Relaxed structures from a DFT study of these cases:
- W (Im-3m)
- pseudomorphic W on Nb(110)

They can include metastable forms and reference structures, such as a clean host or a free molecule. Learned potentials proposed many of the starting structures, and made any amorphous part.

Whole layers (Nb8W), relaxed in r2SCAN+rVV10 with the first 2 atoms held:
9
Lattice="2.8524 0 0 1.9016 2.6893 0 0 0 38.3" pbc="T T F"
Nb 0 0 2
Nb 0.951 1.345 4.329
Nb 0.002 0.001 6.654
Nb 0.955 1.346 8.978
Nb 0.006 0 11.312
Nb 0.958 1.342 13.647
Nb 1.909 2.685 15.944
Nb 0.958 1.341 18.32
W 1.91 2.687 20.415

Whole layers (Nb8W), relaxed in PBEsol with the first 2 atoms held:
9
Lattice="2.8331 0 0 1.8887 2.6711 0 0 0 38.0407" pbc="T T F"
Nb 0 0 1.986
Nb 0.944 1.336 4.3
Nb 1.889 2.67 6.613
Nb 0.945 1.334 8.919
Nb 1.889 2.669 11.235
Nb 0.946 1.333 13.55
Nb 1.89 2.668 15.834
Nb 0.946 1.331 18.193
W 1.89 2.666 20.287

Whole layers (Nb8W), relaxed in rev-vdW-DF2 with the first 2 atoms held:
9
Lattice="2.8514 0 0 1.9009 2.6883 0 0 0 38.2862" pbc="T T F"
Nb 0 0 1.999
Nb 0.951 1.344 4.327
Nb 0 0 6.657
Nb 0.951 1.344 8.978
Nb 1.902 2.688 11.309
Nb 0.952 1.344 13.64
Nb 1.902 2.687 15.938
Nb 0.951 1.342 18.313
W 1.902 2.688 20.418

Whole layers (Nb8W), relaxed in RPBE with the first 2 atoms held:
9
Lattice="2.8831 0 0 1.9221 2.7182 0 0 0 38.7117" pbc="T T F"
Nb 0 0 2.022
Nb 0.961 1.359 4.376
Nb 1.922 2.718 6.726
Nb 0.961 1.358 9.072
Nb 1.923 2.717 11.428
Nb 0.962 1.358 13.788
Nb 1.923 2.717 16.108
Nb 0.965 1.356 18.513
W 1.926 2.714 20.619

Whole layers (Nb8W2), relaxed in r2SCAN+rVV10 with the first 2 atoms held:
10
Lattice="2.8524 0 0 1.9016 2.6893 0 0 0 38.3" pbc="T T F"
Nb 0 0 2
Nb 0.951 1.345 4.329
Nb 0.003 0.003 6.65
Nb 0.96 1.354 8.982
Nb 0.017 0.018 11.302
Nb 0.974 1.371 13.643
Nb 0.027 0.029 15.964
Nb 0.98 1.374 18.292
W 0.03 0.029 20.548
W 0.981 1.374 22.578

Whole layers (Nb8W2), relaxed in PBEsol with the first 2 atoms held:
10
Lattice="2.8331 0 0 1.8887 2.6711 0 0 0 38.0407" pbc="T T F"
Nb 0 0 1.987
Nb 0.944 1.336 4.3
Nb 0 0 6.61
Nb 0.945 1.336 8.922
Nb 0.001 0.001 11.229
Nb 0.945 1.336 13.549
Nb 0.001 0 15.854
Nb 0.944 1.333 18.172
W 1.888 2.669 20.417
W 0.944 1.333 22.452

Whole layers (Nb8W2), relaxed in rev-vdW-DF2 with the first 2 atoms held:
10
Lattice="2.8514 0 0 1.9009 2.6883 0 0 0 38.2862" pbc="T T F"
Nb 0 0 1.999
Nb 0.951 1.344 4.327
Nb 1.901 2.688 6.654
Nb 0.952 1.343 8.983
Nb 1.903 2.687 11.305
Nb 0.953 1.343 13.641
Nb 1.904 2.687 15.962
Nb 0.953 1.343 18.294
W 1.904 2.687 20.554
W 0.953 1.343 22.599

Whole layers (Nb8W2), relaxed in RPBE with the first 2 atoms held:
10
Lattice="2.8831 0 0 1.9221 2.7182 0 0 0 38.7117" pbc="T T F"
Nb 0 0 2.021
Nb 0.961 1.359 4.376
Nb 1.922 2.718 6.721
Nb 0.961 1.359 9.076
Nb 1.923 2.717 11.42
Nb 0.963 1.358 13.784
Nb 1.924 2.716 16.131
Nb 0.965 1.357 18.483
W 1.926 2.716 20.764
W 0.965 1.357 22.812

Whole layers (Nb8W3), relaxed in r2SCAN+rVV10 with the first 2 atoms held:
11
Lattice="2.8524 0 0 1.9016 2.6893 0 0 0 38.3" pbc="T T F"
Nb 0 0 2
Nb 0.951 1.345 4.329
Nb 2.85 0 6.652
Nb 3.796 1.342 8.98
Nb 4.74 2.682 11.303
Nb 3.783 1.333 13.638
Nb 4.73 2.674 15.954
Nb 3.778 1.329 18.303
W 4.728 2.673 20.529
W 3.777 1.329 22.685
W 4.728 2.673 24.749

Whole layers (Nb8W3), relaxed in r2SCAN+rVV10 with the first 2 atoms held:
11
Lattice="2.8524 0 0 1.9016 2.6893 0 0 0 38.3" pbc="T T F"
Nb 0 0 2
Nb 0.951 1.345 4.329
Nb 2.857 0.009 6.652
Nb 3.82 1.374 8.979
Nb 2.886 0.054 11.302
Nb 3.851 1.42 13.636
Nb 2.909 0.086 15.951
Nb 3.863 1.434 18.302
W 2.914 0.09 20.526
W 3.865 1.434 22.683
W 2.915 0.09 24.747

Whole layers (Nb8W3), relaxed in PBEsol with the first 2 atoms held:
11
Lattice="2.8331 0 0 1.8887 2.6711 0 0 0 38.0407" pbc="T T F"
Nb 0 0 1.987
Nb 0.944 1.336 4.3
Nb 4.721 2.67 6.612
Nb 3.775 1.333 8.925
Nb 4.717 2.667 11.233
Nb 3.771 1.329 13.55
Nb 4.714 2.664 15.85
Nb 3.769 1.328 18.188
W 4.713 2.663 20.41
W 3.768 1.328 22.568
W 4.712 2.663 24.633

Whole layers (Nb8W3), relaxed in rev-vdW-DF2 with the first 2 atoms held:
11
Lattice="2.8514 0 0 1.9009 2.6883 0 0 0 38.2862" pbc="T T F"
Nb 0 0 1.999
Nb 0.951 1.344 4.327
Nb 1.901 2.688 6.656
Nb 0.95 1.343 8.982
Nb 1.9 2.685 11.305
Nb 0.949 1.34 13.637
Nb 1.9 2.684 15.952
Nb 0.95 1.34 18.305
W 1.901 2.684 20.538
W 0.95 1.34 22.707
W 1.901 2.685 24.783

Whole layers (Nb8W3), relaxed in RPBE with the first 2 atoms held:
11
Lattice="2.8831 0 0 1.9221 2.7182 0 0 0 38.7117" pbc="T T F"
Nb 0 0 2.021
Nb 0.961 1.359 4.376
Nb 2.879 0 6.725
Nb 3.834 1.357 9.076
Nb 4.788 2.714 11.425
Nb 3.821 1.353 13.784
Nb 4.777 2.711 16.126
Nb 3.812 1.351 18.502
W 4.772 2.71 20.751
W 3.81 1.351 22.935
W 4.77 2.709 25.016

Whole layers (Nb8W), relaxed in r2SCAN+rVV10 with the first 2 atoms held:
9
Lattice="2.8524 0 0 1.9016 2.6893 0 0 0 38.3" pbc="T T F"
Nb 0 0 2
Nb 0.951 1.345 4.329
Nb 1.901 2.688 6.653
Nb 0.95 1.341 8.974
Nb 1.899 2.683 11.31
Nb 0.948 1.336 13.631
Nb 1.898 2.68 15.955
W 0.948 1.336 18.181
Nb 1.898 2.681 20.317

Whole layers (Nb8W), relaxed in PBEsol with the first 2 atoms held:
9
Lattice="2.8331 0 0 1.8887 2.6711 0 0 0 38.0407" pbc="T T F"
Nb 0 0 1.986
Nb 0.944 1.336 4.3
Nb 2.833 0.001 6.614
Nb 3.777 1.338 8.918
Nb 2.832 0.003 11.237
Nb 3.777 1.34 13.541
Nb 2.83 0.006 15.854
W 3.774 1.342 18.077
Nb 2.829 0.005 20.21

Whole layers (Nb8W), relaxed in rev-vdW-DF2 with the first 2 atoms held:
9
Lattice="2.8514 0 0 1.9009 2.6883 0 0 0 38.2862" pbc="T T F"
Nb 0 0 1.999
Nb 0.951 1.344 4.327
Nb 1.902 2.687 6.657
Nb 0.95 1.342 8.975
Nb 1.9 2.685 11.308
Nb 3.799 1.341 13.627
Nb 4.748 2.687 15.953
W 3.797 1.343 18.188
Nb 4.746 2.685 20.333

Whole layers (Nb8W), relaxed in RPBE with the first 2 atoms held:
9
Lattice="2.8831 0 0 1.9221 2.7182 0 0 0 38.7117" pbc="T T F"
Nb 0 0 2.022
Nb 0.961 1.359 4.376
Nb 2.882 0 6.725
Nb 3.842 1.359 9.069
Nb 2.879 0.001 11.43
Nb 3.838 1.36 13.777
Nb 2.876 0.002 16.126
W 3.836 1.361 18.379
Nb 2.875 0.002 20.529
